Relaxed structures: amorphous SiO2/HfO2 with an oxide layer of 75% Sn and 25% Dy

Each slab has the added oxide between SiO2 below and HfO2 above. Learned potentials melted, quenched and relaxed it. DFT then relaxed only its middle, for up to 12 steps.

A slab (Dy2Hf24O111Si24Sn6), relaxed in r2SCAN:
167
Lattice="10.5 0 0 0 10.5 0 0 0 29" pbc="T T F"
O 4.976 3.59 5.311
O 7.311 4.863 5.363
O 5.118 6.359 5.372
O 6.064 8.851 5.423
O 5.819 0.955 5.513
O 8.28 0.032 5.644
O 8.697 2.614 5.617
O 0.345 1.408 5.69
O 3.318 1.573 5.79
Si 5.746 4.946 5.828
O 3.46 8.271 6.027
Si 6.719 10.214 6.048
Si 4.845 2.131 6.063
O 9.864 5.05 6.121
Si 5.002 7.804 6.101
Si 9.296 1.217 6.193
Si 8.514 4.124 6.175
Si 1.825 1.175 6.367
O 1.703 10.051 6.373
O 1.164 7.209 6.578
Si 2.095 8.552 6.853
Si 0.31 5.913 7.152
O 5.679 4.941 7.46
O 5.481 2.404 7.573
O 1.847 2.175 7.655
O 7.958 3.794 7.672
O 5.318 7.782 7.701
O 6.62 9.999 7.686
O 9.252 0.925 7.823
O 1.253 4.799 7.885
Si 6.4 3.652 8.144
O 9.771 6.56 8.178
O 2.117 8.838 8.452
Si 1.799 3.466 8.634
Si 5.643 9.071 8.634
O 8.858 8.914 8.852
O 4.357 10.012 8.952
Si 8.889 0.042 9.147
O 3.2 3.823 9.311
Si 9.504 7.518 9.481
Si 2.892 9.752 9.529
O 0.734 2.875 9.74
O 6.456 3.601 9.741
O 7.51 0.385 9.949
O 2.119 0.595 9.899
O 5.942 8.458 10.103
O 10.055 0.466 10.207
O 0.408 7.826 10.334
Si 0.838 1.425 10.457
O 8.559 6.801 10.607
Si 3.436 4.216 10.879
O 4.052 5.747 10.923
O 3.33 9.033 10.917
Si 6.122 3.318 11.3
Si 4.935 8.907 11.323
O 4.518 3.126 11.427
Si 7.027 0.463 11.505
O 2.141 4.288 11.758
O 5.553 10.316 11.8
O 6.904 2.018 11.861
Si 0.837 7.928 11.897
O 1.059 1.715 12.038
O 6.577 4.538 12.217
Si 8.717 6.369 12.203
Si 3.695 6.563 12.275
O 2.145 7.108 12.314
O 4.803 7.752 12.425
O 8.061 10.154 12.426
O 9.556 5.058 12.5
O 0.841 9.479 12.487
O 9.886 7.594 12.706
O 7.514 6.726 13.228
Dy 0.755 3.967 13.327
Sn 1.847 0.634 13.525
Sn 9.525 9.579 13.488
O 4.054 5.639 13.591
Sn 6.179 5.295 13.974
O 3.032 9.808 14.231
O 10.384 0.74 14.277
O 2.508 2.261 14.395
O 1.122 5.732 14.566
O 9.036 8.721 15.148
O 9.982 3.611 15.16
O 5.381 3.936 15.32
O 7.575 4.991 15.357
Sn 2.925 6.089 15.426
O 4.555 7.363 15.514
Dy 9.596 5.965 15.63
Sn 3.962 2.567 15.848
Sn 9.537 1.882 15.904
O 7.627 1.522 16.025
O 2.087 7.829 16.025
Hf 3.741 9.136 15.97
O 4.651 0.673 16.093
O 2.766 4.205 16.126
Si 9.254 9.244 16.709
O 10.171 0.098 16.837
Hf 6.741 4.448 17.168
O 10.09 8.053 17.314
O 7.739 9.374 17.309
O 8.059 6.288 17.357
Hf 6.443 0.673 17.522
O 0.218 5.628 17.495
O 2.722 2.244 17.622
O 0.12 2.476 17.61
O 5.451 2.688 17.58
O 5.195 9.221 17.636
O 2.427 9.565 17.694
O 5.545 5.915 17.801
O 2.708 5.956 17.783
Hf 1.562 4.14 17.961
Hf 1.464 7.558 18.058
Hf 1.408 0.77 18.232
Hf 6.772 7.654 18.199
O 8.207 4.057 18.541
O 7.89 1.311 18.698
Hf 9.33 5.987 19.181
Hf 4.205 2.47 19.311
Hf 9.294 2.459 19.342
Hf 4.134 5.882 19.323
Hf 3.982 9.462 19.345
O 2.894 4.098 19.429
O 5.406 0.664 19.476
O 2.934 7.737 19.47
O 2.874 0.704 19.617
O 7.998 7.391 19.631
O 0.164 0.879 19.705
O 0.143 4.159 19.677
O 0.32 7.272 19.685
O 5.379 7.664 19.737
O 5.364 4.149 19.784
O 4.25 2.394 21.396
O 9.501 2.389 21.395
O 4.252 5.886 21.391
O 9.499 5.891 21.391
O 4.249 9.403 21.388
O 9.498 9.402 21.387
O 1.525 2.392 21.594
O 6.775 2.388 21.585
O 1.522 5.889 21.588
O 6.773 5.885 21.591
O 1.523 9.393 21.584
O 6.772 9.388 21.588
Hf 0.406 0.642 21.879
Hf 5.656 0.639 21.877
Hf 0.409 4.138 21.882
Hf 5.657 4.135 21.882
Hf 0.41 7.642 21.875
Hf 5.662 7.637 21.878
Hf 2.993 2.39 22.982
Hf 8.24 2.386 22.977
Hf 2.995 5.889 22.973
Hf 8.245 5.886 22.976
Hf 2.994 9.393 22.972
Hf 8.245 9.39 22.973
O 4.286 7.642 23.343
O 9.537 7.643 23.344
O 1.841 0.639 23.406
O 4.283 0.642 23.35
O 7.089 0.639 23.402
O 9.532 0.638 23.352
O 1.844 4.143 23.408
O 4.285 4.14 23.354
O 7.092 4.134 23.407
O 9.532 4.141 23.351
O 1.848 7.641 23.396
O 7.098 7.637 23.403

A slab (Dy2Hf24O111Si24Sn6), relaxed in r2SCAN:
167
Lattice="10.5 0 0 0 10.5 0 0 0 30" pbc="T T F"
O 4.485 0.013 5.121
O 4.401 7.62 5.184
O 4.502 2.638 5.667
Si 3.951 9.093 5.72
O 2.312 8.982 5.761
O 3.802 5.15 5.863
Si 5.057 1.201 6.118
O 6.688 1.162 6.283
O 2.048 3.235 6.495
Si 3.596 3.694 6.511
Si 4.222 6.594 6.464
O 0.42 6.954 6.898
Si 1.615 8.083 6.97
O 10.227 4.294 7.121
O 8.996 0.065 7.17
O 5.656 6.439 7.207
O 4.698 9.013 7.184
O 8.428 6.353 7.396
O 2.917 7.122 7.379
Si 7.608 0.792 7.599
O 4.47 0.941 7.635
Si 0.862 3.185 7.595
Si 9.959 5.845 7.637
O 0.477 1.61 7.778
O 0.916 9.347 7.771
Si 10.395 0.1 8.032
O 4.059 3.789 8.059
Si 6.963 6.134 8.099
Si 5.059 10.08 8.331
O 6.933 4.547 8.389
O 8.03 2.126 8.47
O 6.671 10.283 8.498
O 1.39 3.783 9.022
O 10.223 5.781 9.236
Si 7.19 3.235 9.279
O 6.798 7.182 9.367
O 9.839 0.062 9.541
Si 4.259 3.226 9.572
O 5.761 2.624 9.697
O 4.84 9.197 9.699
O 3.291 2.012 10.049
Si 0.723 4.824 10.097
Si 5.837 8.061 10.373
O 8.087 3.614 10.536
O 4.122 4.492 10.573
O 1.674 5.807 10.947
Si 10.158 0.367 11.081
O 1.263 0.585 11.132
O 4.841 6.994 11.108
O 0.029 3.938 11.252
Si 2.683 1.369 11.41
O 6.706 8.695 11.628
O 9.403 1.654 11.739
Si 9.157 3.243 11.665
Si 4.798 5.464 11.659
O 9.638 9.648 11.943
O 3.602 0.144 11.986
O 6.289 4.934 11.997
O 1.615 8.148 11.999
Si 1.073 6.651 12.221
O 9.953 6.669 12.198
O 2.435 2.451 12.552
Sn 8.676 8.109 12.623
O 6.211 2.556 13.065
O 8.526 3.843 13.057
O 4.091 5.6 13.09
Sn 2.442 9.489 13.078
Si 6.871 4.036 13.213
O 7.299 7.03 13.53
O 1.591 5.966 13.616
Sn 5.748 8.235 13.677
O 3.782 8.355 13.959
O 1.412 0.198 14.215
Si 2.989 5.426 14.261
O 9.304 8.789 14.414
O 6.562 9.93 14.399
Hf 2.232 2.172 14.521
Sn 6.255 1.41 14.649
O 6.641 4.52 14.732
O 2.942 3.942 14.789
O 4.18 1.394 14.885
O 0.291 2.633 14.95
Dy 9.877 0.393 15.211
O 8.195 1.872 15.168
O 9.139 5.71 15.405
O 1.322 8.017 15.514
O 5.69 7.461 15.566
Hf 9.184 3.674 15.661
O 3.458 6.121 15.658
Hf 9.89 7.573 15.902
Sn 7.009 5.918 16.155
O 4.085 9.752 16.239
Hf 3.056 8.048 16.321
Si 4.125 0.884 16.574
O 5.878 1.015 16.565
O 2.611 1.686 16.683
Dy 6.304 9.248 16.75
O 7.923 7.571 16.921
O 9.729 9.37 16.915
O 7.733 4.161 17.091
O 0.075 1.201 17.183
O 10.149 3.786 17.505
O 2.054 4.45 17.513
Sn 3.937 4.976 17.576
O 5.683 5.823 17.702
O 4.737 3.146 17.822
O 10.319 7.045 17.906
Hf 1.252 2.604 18.045
O 2.988 6.816 18.022
O 2.2 9.164 18.017
O 4.248 0.707 18.29
Hf 0.518 10.127 18.307
O 7.469 9.655 18.551
O 5.08 8.48 18.675
Hf 1.113 5.871 18.763
Si 4.896 2.028 18.96
Hf 8.528 4.095 18.984
Hf 8.602 7.973 18.966
O 7.82 6.09 19.124
O 1.258 1.077 19.592
Hf 3.297 8.263 19.599
O 6.258 1.434 19.692
O 4.061 5.047 19.734
O 9.93 9.455 19.809
O 9.364 2.493 19.863
O 1.611 3.575 19.944
O 10.099 5.157 19.854
Hf 5.976 5.8 19.925
Hf 6.052 9.838 19.934
O 6.724 3.942 20.074
O 1.519 7.281 20.156
O 4.178 2.365 20.404
O 7.011 8.155 20.566
O 3.949 10.006 20.649
O 9.422 7.376 20.931
Hf 0.308 2.236 21.149
Hf 3.129 3.934 21.34
O 4.053 7.393 21.254
Hf 5.91 2.256 21.682
Hf 0.104 5.76 21.745
O 6.679 0.117 21.843
O 6.558 5.92 21.823
Hf 10.452 9.06 21.765
O 2.135 5.487 21.988
Hf 3.038 0.396 22.223
O 10.228 3.821 22.269
Hf 7.901 7.439 22.304
O 10.187 0.653 22.366
O 2.286 2.324 22.395
O 4.92 3.948 22.497
O 1.753 9.451 22.527
O 7.708 2.528 22.561
O 0.666 7.362 22.774
Hf 2.758 7.52 22.778
O 8.843 9.119 22.922
O 4.754 1.139 23.047
O 8.964 5.861 23.011
Hf 8.476 0.777 23.481
Hf 5.562 5.661 23.52
O 3.874 9.253 23.479
Hf 5.794 9.704 23.46
O 6.36 7.732 23.631
Hf 8.6 3.904 23.695
O 3.808 6.393 24.022
O 6.946 4.663 24.494
O 9.199 2.248 24.6
O 7.034 0.085 24.651

A slab (Dy2Hf24O111Si24Sn6), relaxed in r2SCAN:
167
Lattice="10.5 0 0 0 10.5 0 0 0 29" pbc="T T F"
O 0.985 2.749 5.03
O 1.237 5.369 5.156
O 4.037 5.784 5.227
O 2.121 0.061 5.404
O 10.129 0.573 5.404
O 2.299 7.861 5.381
O 9.185 4.072 5.612
Si 1.067 1.28 5.739
Si 0.334 4.105 5.727
O 6.572 4.59 5.715
Si 2.515 6.272 5.704
O 8.583 8.67 5.709
O 7.373 2.01 5.792
O 6.233 7.219 5.775
Si 5.492 5.781 6.041
Si 7.741 3.559 6.243
O 6.373 9.893 6.248
Si 1.964 9.177 6.279
Si 9.562 9.841 6.317
Si 7.108 8.425 6.408
Si 7.122 0.737 6.807
O 0.416 9.106 6.829
O 8.574 0.166 7.334
O 1.441 1.63 7.308
O 0.587 4.054 7.327
O 2.531 6.176 7.322
O 5.068 5.57 7.602
O 2.905 9.26 7.605
O 7.752 3.458 7.899
O 3.155 3.699 7.872
Si 1.657 3.068 8.044
O 7.347 8.009 7.967
O 6.284 1.317 8.063
Si 3.575 5.255 8.156
Si 6.958 2.535 8.966
Si 2.66 9.34 9.193
Si 7.77 8.001 9.514
O 2.738 0.409 9.618
O 1.456 2.769 9.631
O 3.413 5.504 9.73
O 1.209 8.739 9.675
O 8.941 9.111 9.723
O 6.011 3.548 9.826
O 3.879 8.568 9.872
O 7.938 1.858 10.047
O 8.458 6.634 10.044
O 0.142 0.54 10.09
Si 1.554 1.289 10.272
Si 10.388 9.459 10.33
O 6.41 8.179 10.37
Si 4.936 8.188 11.024
Si 3.577 5.485 11.345
Si 6.115 4.043 11.394
Si 8.377 6.193 11.616
Si 7.825 1.699 11.663
O 6.96 5.398 11.712
O 4.402 6.83 11.706
O 4.57 4.28 11.833
O 1.897 1.29 11.869
O 10.394 9.17 11.931
O 6.993 0.337 11.984
O 9.655 5.301 11.996
O 2.168 5.337 12.089
O 6.856 2.888 12.231
O 4.941 9.225 12.239
O 9.262 1.718 12.307
O 8.386 7.557 12.574
O 4.558 1.194 12.746
Si 5.694 10.495 12.869
Si 3.004 1.132 13.095
Si 9.655 8.414 13.184
Sn 0.63 5.524 13.288
Dy 0.18 1.281 13.707
O 0.156 7.35 13.88
O 2.514 10.286 13.879
O 2.387 2.311 13.994
O 9.453 9.641 14.25
O 0.142 3.828 14.293
O 6.11 10.246 14.391
O 1.971 5.762 14.914
O 7.829 4.46 15.212
O 9.081 1.645 15.357
O 4.009 8.31 15.388
Dy 2.582 3.677 15.54
O 6.944 7.394 15.824
O 0.834 0.338 15.889
Sn 9.446 3.517 15.896
O 4.484 5.374 15.916
Sn 2.609 9.93 15.868
Sn 6.423 5.499 16.004
Sn 5.786 9.194 16.002
Hf 3.05 6.747 16.15
Sn 9.416 10.333 16.214
O 4.21 2.648 16.322
O 7.661 9.616 16.709
O 4.324 10.492 16.702
O 0.795 3.175 16.767
O 1.872 8.326 16.92
O 8.835 3.614 17.833
O 9.731 8.839 17.754
O 6.735 5.817 17.938
O 2.211 5.967 17.913
Hf 7.802 7.767 17.877
Hf 4.339 1.772 17.983
O 5.853 8.467 17.982
O 2.392 0.676 18.11
O 9.519 0.988 18.128
O 9.492 6.329 18.075
O 6.165 0.756 18.299
Hf 0.678 7.406 18.356
Hf 0.952 2.125 18.472
O 5.774 3.237 18.628
Hf 7.599 2.184 18.735
O 2.84 3.121 18.784
Hf 2.393 4.859 19.647
Hf 9.358 4.887 19.596
O 7.809 8.896 19.595
Hf 5.822 9.742 19.626
O 0.531 3.687 19.663
Hf 6.136 4.926 19.674
O 0.838 8.854 19.728
Hf 9.533 10.059 19.658
O 4.057 8.762 19.776
Hf 2.584 9.999 19.786
O 4.244 0.81 20.115
O 7.798 3.622 20.108
O 4.249 5.619 20.058
O 0.734 6.168 20.091
O 0.719 0.881 20.168
O 7.946 0.889 20.209
O 7.765 6.171 20.183
O 2.498 4.924 21.805
O 6.007 4.928 21.801
O 9.505 4.928 21.808
O 2.5 10.172 21.803
O 6.009 10.175 21.801
O 9.51 10.175 21.797
O 2.503 2.196 22.003
O 6.005 2.2 21.994
O 9.504 2.202 21.995
O 2.513 7.449 22
O 9.515 7.45 22
O 6.012 7.452 21.992
Hf 0.751 1.082 22.286
Hf 4.255 1.084 22.289
Hf 7.757 1.084 22.282
Hf 0.762 6.332 22.294
Hf 4.262 6.335 22.287
Hf 7.761 6.335 22.288
Hf 2.503 3.667 23.389
Hf 6.007 3.669 23.383
Hf 9.504 3.668 23.388
Hf 2.513 8.917 23.389
Hf 6.014 8.917 23.384
Hf 9.515 8.92 23.384
O 0.75 2.515 23.815
O 4.258 2.519 23.814
O 7.753 2.518 23.811
O 0.756 4.957 23.765
O 4.254 4.959 23.755
O 7.753 4.96 23.761
O 0.766 7.765 23.821
O 4.268 7.767 23.815
O 7.761 7.768 23.813
O 0.756 10.206 23.758
O 4.258 10.208 23.757
O 7.766 10.208 23.752

A slab (Dy2Hf24O111Si24Sn6), relaxed in r2SCAN:
167
Lattice="10.5 0 0 0 10.5 0 0 0 29" pbc="T T F"
O 5.09 1.649 5.116
O 2.459 2.173 5.131
O 3.092 10.142 5.098
O 7.808 2.2 5.38
O 2.63 7.328 5.405
Si 3.602 1.123 5.601
O 6.095 4.151 5.642
O 10.441 2.784 5.696
Si 6.279 2.517 5.832
O 2.141 4.635 5.789
O 9.418 0.23 5.859
O 0.182 6.115 5.851
Si 3.26 8.761 5.948
Si 1.507 3.139 6.028
Si 9.194 1.832 6.157
Si 1.749 6.162 6.181
O 4.846 8.746 6.172
O 8.343 5.433 6.288
O 9.32 8.074 6.415
Si 6.777 5.261 6.633
O 6.265 6.781 6.588
O 7.219 9.412 6.711
Si 9.443 6.507 6.787
Si 8.832 9.543 6.811
Si 6.088 8.315 7.078
O 3.617 1.126 7.232
O 6.202 2.205 7.431
O 2.619 8.9 7.426
O 1.699 2.822 7.623
O 8.988 1.961 7.782
O 1.749 6.509 7.789
O 6.53 4.688 8.132
Si 3.077 2.262 8.259
O 9.324 9.931 8.31
O 4.138 3.494 8.359
O 9.465 6.393 8.418
Si 5.746 3.326 8.509
Si 2.61 7.685 8.501
O 5.972 8.357 8.711
O 3.969 6.852 8.814
Si 9.278 0.866 9.005
O 2.726 1.837 9.746
O 0.217 0.922 9.771
Si 4.986 7.716 9.809
O 1.904 8.191 9.865
O 7.96 0.782 10.008
O 6.199 2.827 9.985
Si 9.61 6.016 9.961
O 0.073 4.774 10.441
O 8.089 5.726 10.385
O 8.894 2.973 10.463
O 4.389 9.024 10.633
Si 1.496 1.337 10.672
Si 7.503 2.175 10.674
O 5.612 6.593 10.771
O 10.223 7.217 10.784
Si 1.18 7.714 11.273
Si 10.111 3.546 11.372
O 2.354 0.228 11.492
Si 7.028 6.246 11.467
O 0.866 2.535 11.614
Si 3.768 9.989 11.805
O 2.131 6.82 12.18
O 7.563 7.548 12.21
O 0.642 8.977 12.168
O 7.227 2.324 12.294
O 4.818 0.581 12.495
O 6.89 4.95 12.46
O 9.345 3.879 12.819
Si 7.732 3.715 13.103
O 3.587 9.051 13.139
Sn 5.058 2.569 13.553
Si 0.213 9.121 13.695
O 0.16 0.173 14.05
O 5.374 6.843 14.048
Sn 7.293 7.824 14.116
O 9.424 8.09 14.13
Dy 3.088 7.054 14.165
O 6.68 9.642 14.404
O 6.956 3.516 14.518
Sn 4.782 9.938 14.517
O 1.27 8.373 14.742
O 1.35 5.669 14.91
O 4.304 3.87 14.967
O 4.598 1.325 15.061
Hf 5.688 5.4 15.505
O 7.443 6.513 15.547
Sn 10.483 7.062 15.615
O 9.599 2.61 15.664
O 1.824 2.449 15.841
Sn 0.53 4.014 15.77
Hf 10.427 0.791 15.94
O 3.764 8.978 15.868
O 9.525 5.356 16.067
O 9.024 9.972 16.087
O 4.009 6.193 16.224
Sn 3.727 2.489 16.627
O 1.256 0.067 17.285
Dy 7.8 2.498 17.274
O 6.595 4.814 17.27
O 9.697 7.687 17.338
O 5.586 2.55 17.5
O 1.213 4.686 17.525
O 6.865 0.428 17.561
O 1.863 7.635 17.583
Hf 2.949 9.457 17.657
O 3.743 0.839 17.794
Hf 8.27 5.969 17.804
O 7.167 7.802 17.785
Hf 2.927 5.849 17.903
Hf 8.278 9.552 17.894
O 9.468 1.146 17.998
O 3.665 3.978 17.983
O 9.031 4.002 18.288
O 4.527 9.192 18.848
Hf 5.516 0.807 19.035
Hf 5.496 4.091 19.106
O 4.498 6.139 19.086
Hf 0.428 7.74 19.143
Hf 0.483 0.613 19.167
Hf 0.226 4.338 19.247
O 9.665 6.175 19.342
Hf 5.833 7.711 19.27
O 9.735 9.401 19.329
O 1.166 2.493 19.535
O 6.968 2.508 19.554
O 6.99 5.893 19.616
O 1.807 9.47 19.581
O 1.702 5.974 19.656
O 6.939 9.524 19.703
O 4.509 2.448 19.835
O 0.542 0.733 21.284
O 5.792 0.728 21.295
O 0.537 4.229 21.284
O 5.787 4.223 21.297
O 0.54 7.731 21.285
O 5.789 7.719 21.297
O 3.071 0.728 21.479
O 8.32 0.726 21.489
O 3.067 4.232 21.482
O 8.314 4.223 21.497
O 3.069 7.731 21.481
O 8.318 7.725 21.492
Hf 1.954 2.479 21.763
Hf 7.203 2.473 21.784
Hf 1.953 5.98 21.765
Hf 7.203 5.974 21.784
Hf 1.954 9.48 21.765
Hf 7.206 9.475 21.779
Hf 4.537 0.726 22.876
Hf 9.795 0.727 22.874
Hf 4.536 4.227 22.878
Hf 9.795 4.224 22.876
Hf 4.536 7.726 22.878
Hf 9.793 7.726 22.875
O 0.59 2.479 23.241
O 0.589 5.978 23.242
O 0.588 9.482 23.24
O 5.832 9.476 23.247
O 3.391 2.479 23.292
O 5.833 2.474 23.256
O 8.648 2.473 23.309
O 3.39 5.981 23.297
O 5.834 5.972 23.256
O 8.649 5.978 23.305
O 3.39 9.478 23.3
O 8.647 9.478 23.306

A slab (Dy2Hf24O111Si24Sn6), relaxed in r2SCAN:
167
Lattice="10.5 0 0 0 10.5 0 0 0 29" pbc="T T F"
O 4.387 8.602 5.012
O 2.157 7.042 5.152
O 7.006 9.18 5.177
O 1.742 9.541 5.23
O 4.971 0.527 5.422
O 9.665 8.575 5.439
Si 2.89 8.423 5.587
Si 5.517 9.542 5.728
O 10.315 5.756 5.831
O 5.868 2.868 5.866
O 2.182 4.626 5.891
O 7.888 6.806 5.935
O 10.125 0.453 5.959
O 8.047 4.34 6.036
Si 8.16 8.385 6.01
Si 0.329 9.527 6.049
Si 1.388 6 6.129
O 3.144 2.26 6.175
Si 4.702 1.822 6.333
O 0.4 2.81 6.35
Si 8.85 5.644 6.5
Si 1.938 3.24 6.654
Si 7.188 3.207 6.758
Si 9.874 1.693 6.931
O 8.286 2.009 6.914
O 3.113 8.473 7.204
O 5.635 9.435 7.342
O 8.072 8.752 7.605
O 0.643 9.047 7.587
O 1.496 6.551 7.66
O 4.987 1.571 7.926
O 8.966 5.626 8.123
Si 1.843 8.073 8.128
O 1.97 3.516 8.239
O 6.578 3.609 8.228
O 10.328 1.296 8.416
Si 6.776 9.222 8.469
Si 5.498 2.664 9.035
O 7.135 0.049 9.257
O 9.889 3.596 9.508
O 6.381 8.024 9.503
O 4.149 3.324 9.636
Si 9.369 5.12 9.59
Si 2.544 3.477 9.717
O 2.068 8.317 9.679
Si 10.497 2.117 9.829
O 0.024 6.126 10.132
O 1.568 2.322 10.364
O 6.176 2.232 10.491
O 2.356 4.863 10.504
O 8.17 5.161 10.685
O 4.207 7.503 10.919
O 9.705 1.398 11.017
Si 5.76 7.915 10.991
Dy 7.802 0.41 11.163
Si 1.143 5.668 11.211
Si 2.718 8.108 11.151
O 6.465 6.74 11.838
O 6.02 9.337 11.761
O 1.785 6.985 11.887
Si 7.375 5.443 12.049
O 2.863 9.463 11.973
Si 5.94 2.649 12.115
O 0.346 4.648 12.175
O 6.473 4.134 12.395
Dy 4.467 0.119 12.641
O 6.706 1.369 12.728
O 4.446 2.378 12.668
Sn 0.585 3.124 13.312
O 8.25 5.789 13.392
O 2.031 1.871 13.452
O 9.252 2.539 13.756
O 4.136 0.322 14.821
Sn 3.485 2.332 14.758
O 3.772 4.279 14.785
Si 7.856 6.413 14.841
O 0.962 4.248 14.916
O 7.784 8.042 14.892
Si 9.063 1.715 15.119
O 7.806 0.72 15.237
O 10.394 0.78 15.304
O 6.409 5.878 15.323
O 8.998 6.003 15.949
Sn 5.107 4.69 16.102
O 3.052 7.617 16.088
Hf 7.551 9.51 16.16
Sn 10.277 4.549 16.346
O 2.352 2.183 16.368
O 5.517 2.771 16.371
O 9.128 2.792 16.395
Sn 3.743 9.574 16.38
O 1.766 9.814 16.533
O 5.651 8.917 16.63
Si 0.281 10.342 16.561
O 9.555 9.246 16.724
O 4.628 5.778 17.727
O 0.415 5.976 17.696
Sn 2.195 7.266 17.809
O 4.057 0.608 17.886
O 0.225 0.774 17.955
O 7.494 0.9 18.024
O 0.444 3.447 18.144
O 7.486 6.301 18.226
O 7.56 8.742 18.18
Hf 2.256 2.189 18.26
Hf 5.757 2.181 18.355
O 3.946 3.271 18.412
O 7.459 3.459 18.369
Hf 5.795 7.491 18.425
Hf 9.265 7.483 18.41
O 3.829 8.447 18.417
Hf 9.117 2.194 18.544
O 0.655 8.357 18.523
O 2.355 5.994 19.379
O 2.196 0.759 19.708
Hf 0.567 4.845 19.706
Hf 4.068 4.82 19.715
Hf 7.466 4.933 19.746
Hf 3.925 10.032 19.737
Hf 7.469 10.164 19.735
O 9.378 6.035 19.84
Hf 0.558 9.984 19.779
O 5.701 0.766 19.885
O 9.22 0.771 19.978
O 5.679 6.084 19.995
O 5.789 8.748 20.102
O 9.203 8.729 20.114
O 5.748 3.525 20.157
O 9.299 3.519 20.158
O 2.168 3.566 20.186
O 2.249 8.884 20.343
O 0.499 9.941 21.848
O 3.998 9.936 21.849
O 0.491 4.69 21.852
O 3.991 4.69 21.854
O 7.493 4.687 21.853
O 7.493 9.939 21.851
O 0.492 2.164 22.046
O 3.995 2.162 22.039
O 7.49 2.162 22.044
O 0.489 7.413 22.047
O 3.992 7.411 22.049
O 7.496 7.409 22.041
Hf 2.243 3.279 22.332
Hf 5.741 3.281 22.334
Hf 9.241 3.279 22.334
Hf 2.242 8.527 22.332
Hf 5.745 8.527 22.333
Hf 9.242 8.529 22.332
Hf 0.494 0.692 23.432
Hf 3.995 0.691 23.43
Hf 7.491 0.694 23.435
Hf 0.487 5.942 23.438
Hf 3.989 5.941 23.439
Hf 7.493 5.943 23.436
O 2.24 4.646 23.808
O 5.739 4.649 23.809
O 9.24 4.649 23.808
O 2.247 9.896 23.803
O 5.746 9.899 23.805
O 9.246 9.902 23.8
O 2.246 1.837 23.856
O 5.74 1.842 23.862
O 9.24 1.842 23.861
O 2.236 7.088 23.862
O 5.745 7.09 23.86
O 9.238 7.094 23.867
